Relaxed structures from a DFT study of these cases:
- the reaction C2H5S* + H2 → EtSH + H* at a full inhibitor layer of ethanethiol (bound by EtSH + OH* → C2H5S* + H2O; 4.5 per nm²) on amorphous Al2O3 with 7.2 OH per nm²
- H2 adsorbed on a full inhibitor layer of ethanethiol (bound by EtSH + OH* → C2H5S* + H2O; 4.5 per nm²) on amorphous Al2O3 with 7.2 OH per nm²

They can include metastable forms and reference structures, such as a clean host or a free molecule. Learned potentials proposed many of the starting structures, and made any amorphous part.

A slab (Al36C10H36O56S5), relaxed in r2SCAN+rVV10 with the first 52 atoms held:
143
Lattice="10.3634 0 0 -0.0736 10.699 0 0 0 30" pbc="T T F"
H 0.559 4.656 6
H 9.607 0.713 6.199
H 5.632 10.403 6.731
O 0.467 5.129 6.829
O 9.748 10.666 6.761
H 9.216 6.821 7.071
O 5.081 10.394 7.52
H 5.85 3.325 7.611
H 1.074 0.032 7.696
O 8.667 6.339 7.703
O 9.895 2.857 7.856
O 7.309 9.059 7.923
O 7.394 1.112 8.008
O 5.21 2.731 8.013
O 2.407 3.369 8.13
Al 9.449 4.684 8.081
Al 1.776 5.05 8.104
O 2.843 6.349 8.106
Al 8.641 10.293 8.097
O 1.708 0.529 8.281
Al 1.059 2.227 8.485
Al 5.694 1.061 8.626
O 7.882 4.029 8.639
O 9.609 8.793 8.656
Al 8.473 2.212 8.85
Al 5.698 9.097 8.78
Al 8.071 7.672 8.858
O 3.776 9.044 9.201
Al 3.864 3.176 9.336
O 0.419 4.942 9.326
O 9.387 0.712 9.424
Al 3.141 7.388 9.432
O 4.031 1.361 9.509
O 6.329 7.542 9.528
Al 2.936 10.63 9.5
O 5.972 10.427 9.972
Al 6.879 4.149 10.114
O 0.801 2.328 10.245
O 5.134 4.168 10.174
Al 10.305 8.272 10.16
O 1.593 7.613 10.329
O 9.011 7.104 10.36
O 7.605 2.534 10.503
O 2.728 4.054 10.619
Al 0.226 0.58 10.739
O 4.096 6.629 10.674
Al 0.954 4.024 10.781
O 1.936 10.629 10.955
O 7.274 5.504 11.122
Al 5.875 6.843 11.183
O 9.971 9.604 11.252
Al 4.009 4.947 11.604
Al 5.882 10.138 11.649
Al 8.895 5.902 11.675
O 10.031 4.492 11.916
Al 8.062 1.869 12.083
Al 1.979 7.249 12.067
O 6.4 8.492 12.162
O 9.755 1.285 12.261
O 6.841 0.68 12.533
O 2.458 5.64 12.562
O 5.24 5.97 12.634
O 4.432 10.553 12.632
O 4.547 3.581 12.743
O 0.312 7.44 12.704
Al 2.581 10.403 12.687
Al 10.076 9.097 12.9
O 2.802 8.523 13.007
O 7.736 3.2 13.192
O 2.346 1.398 13.374
O 8.578 5.914 13.409
O 0.912 10.16 13.55
Al 0.439 1.16 13.765
Al 3.535 2.611 13.828
Al 6.072 3.495 13.754
Al 9.443 4.311 13.798
Al 7.015 8.541 13.899
O 8.786 8.567 13.949
Al 5.6 0.444 13.996
O 0.236 2.885 14.338
Al 2.16 5.32 14.292
Al 5.152 6.218 14.346
Al 9.708 6.923 14.415
O 5.171 2.055 14.509
O 0.438 5.474 14.534
H 1.162 3.246 14.623
O 6.81 10.15 14.725
O 2.6 3.725 14.761
Al 2.917 8.214 14.775
O 3.426 6.5 14.894
O 5.998 7.587 14.868
O 6.069 4.809 14.96
O 9.589 0.814 15.11
O 8.654 3.989 15.455
S 4.022 9.962 15.686
Al 8.127 10.651 15.795
O 8.587 6.64 15.872
S 0.911 8.199 15.885
Al 9.326 2.442 15.983
Al 7.518 5.201 16.021
H 1.881 0.101 16.243
H 3.104 1.381 16.18
C 2.896 0.371 16.536
O 7.745 1.564 16.462
H 8.442 7.426 16.458
H 4.806 3.855 16.842
H 1.695 6.111 16.863
H 7.046 1.841 17.093
C 1.087 6.939 17.225
H 6.085 8.724 17.313
H 0.08 6.553 17.375
H 7.008 5.18 17.523
S 8.44 9.234 17.49
S 0.285 2.852 17.731
H 3.575 2.94 17.706
C 4.433 3.601 17.833
C 3.093 0.284 18.035
H 3.273 5.378 18.065
C 6.698 9.167 18.098
H 4.146 0.389 18.297
H 6.352 10.19 18.267
H 2.684 7.854 18.369
H 2.667 10.03 18.424
H 0.101 0.537 18.458
H 2.534 1.083 18.521
C 1.649 7.53 18.498
C 4.042 4.836 18.616
S 5.697 2.6 18.688
H 6.628 3.574 18.745
H 4.898 5.5 18.752
H 1.05 8.38 18.829
H 8.204 1.388 19.016
C -0.003 1.505 18.952
H 6.974 7.336 19.212
H 1.63 6.772 19.285
C 6.628 8.358 19.379
H 3.643 4.575 19.597
H 0.819 1.601 19.663
C 9.038 1.587 19.688
H 5.595 8.314 19.735
H 8.898 2.573 20.136
H 7.241 8.804 20.164
H 9.006 0.836 20.483

A slab (Al36C8H30O56S4), relaxed in r2SCAN+rVV10 with the first 52 atoms held:
134
Lattice="10.3634 0 0 -0.0736 10.699 0 0 0 30" pbc="T T F"
H 0.559 4.656 6
H 9.607 0.713 6.199
H 5.632 10.403 6.731
O 0.467 5.129 6.829
O 9.748 10.666 6.761
H 9.216 6.821 7.071
O 5.081 10.394 7.52
H 5.85 3.325 7.611
H 1.074 0.032 7.696
O 8.667 6.339 7.703
O 9.895 2.857 7.856
O 7.309 9.059 7.923
O 7.394 1.112 8.008
O 5.21 2.731 8.013
O 2.407 3.369 8.13
Al 9.449 4.684 8.081
Al 1.776 5.05 8.104
O 2.843 6.349 8.106
Al 8.641 10.293 8.097
O 1.708 0.529 8.281
Al 1.059 2.227 8.485
Al 5.694 1.061 8.626
O 7.882 4.029 8.639
O 9.609 8.793 8.656
Al 8.473 2.212 8.85
Al 5.698 9.097 8.78
Al 8.071 7.672 8.858
O 3.776 9.044 9.201
Al 3.864 3.176 9.336
O 0.419 4.942 9.326
O 9.387 0.712 9.424
Al 3.141 7.388 9.432
O 4.031 1.361 9.509
O 6.329 7.542 9.528
Al 2.936 10.63 9.5
O 5.972 10.427 9.972
Al 6.879 4.149 10.114
O 0.801 2.328 10.245
O 5.134 4.168 10.174
Al 10.305 8.272 10.16
O 1.593 7.613 10.329
O 9.011 7.104 10.36
O 7.605 2.534 10.503
O 2.728 4.054 10.619
Al 0.226 0.58 10.739
O 4.096 6.629 10.674
Al 0.954 4.024 10.781
O 1.936 10.629 10.955
O 7.274 5.504 11.122
Al 5.875 6.843 11.183
O 9.971 9.604 11.252
Al 4.009 4.947 11.604
Al 5.884 10.136 11.649
Al 8.896 5.905 11.678
O 10.031 4.494 11.916
Al 8.06 1.869 12.082
Al 1.976 7.249 12.068
O 6.407 8.493 12.163
O 9.752 1.284 12.257
O 6.844 0.676 12.533
O 2.457 5.64 12.562
O 5.24 5.972 12.636
O 4.435 10.548 12.637
O 4.548 3.583 12.742
O 0.309 7.435 12.702
Al 2.581 10.401 12.681
Al 10.074 9.089 12.901
O 2.801 8.527 13.005
O 7.734 3.201 13.188
O 2.352 1.393 13.37
O 8.578 5.913 13.413
O 0.909 10.159 13.542
Al 0.439 1.157 13.753
Al 3.539 2.61 13.827
Al 6.072 3.504 13.75
Al 9.444 4.31 13.793
Al 7.016 8.545 13.902
Al 5.604 0.442 13.998
O 8.788 8.56 13.964
O 0.243 2.881 14.326
Al 2.161 5.323 14.293
Al 5.155 6.219 14.351
Al 9.697 6.912 14.44
O 5.178 2.055 14.502
O 0.437 5.473 14.54
H 1.181 3.243 14.605
O 2.586 3.719 14.744
O 6.826 10.161 14.73
Al 2.924 8.22 14.772
O 3.425 6.504 14.892
O 5.981 7.605 14.865
O 6.073 4.811 14.961
O 9.59 0.813 15.107
O 8.662 3.969 15.45
S 4.051 9.953 15.709
Al 8.145 10.637 15.803
H 2.392 0.96 15.851
O 8.574 6.601 15.899
S 0.912 8.223 15.874
Al 9.381 2.445 15.966
Al 7.51 5.148 16.055
O 7.793 1.559 16.508
H 8.433 7.387 16.483
C 2.965 0.386 16.579
H 4.497 1.868 16.941
H 1.482 6.069 16.861
H 2.192 10.455 17.126
H 7.185 1.833 17.196
C 1.167 7.033 17.259
H 6.085 8.701 17.3
C 3.749 1.302 17.499
H 6.993 5.016 17.549
S 8.439 9.211 17.492
S 0.342 2.829 17.7
H 0.174 6.896 17.687
H 3.136 7.73 17.863
H 0.177 0.424 18.027
H 3.064 2.021 17.951
C 6.701 9.11 18.101
H 4.246 0.731 18.286
C 2.143 7.563 18.29
H 6.348 10.121 18.318
C 0.27 1.284 18.692
H 1.79 8.503 18.718
H 2.243 6.834 19.097
H 6.989 7.23 19.127
H 1.24 1.207 19.189
H 8.542 1.321 19.233
C 6.644 8.242 19.344
C 9.518 1.282 19.72
H 5.614 8.177 19.705
H 7.263 8.654 20.142
H 9.555 0.366 20.317
H 9.599 2.142 20.386
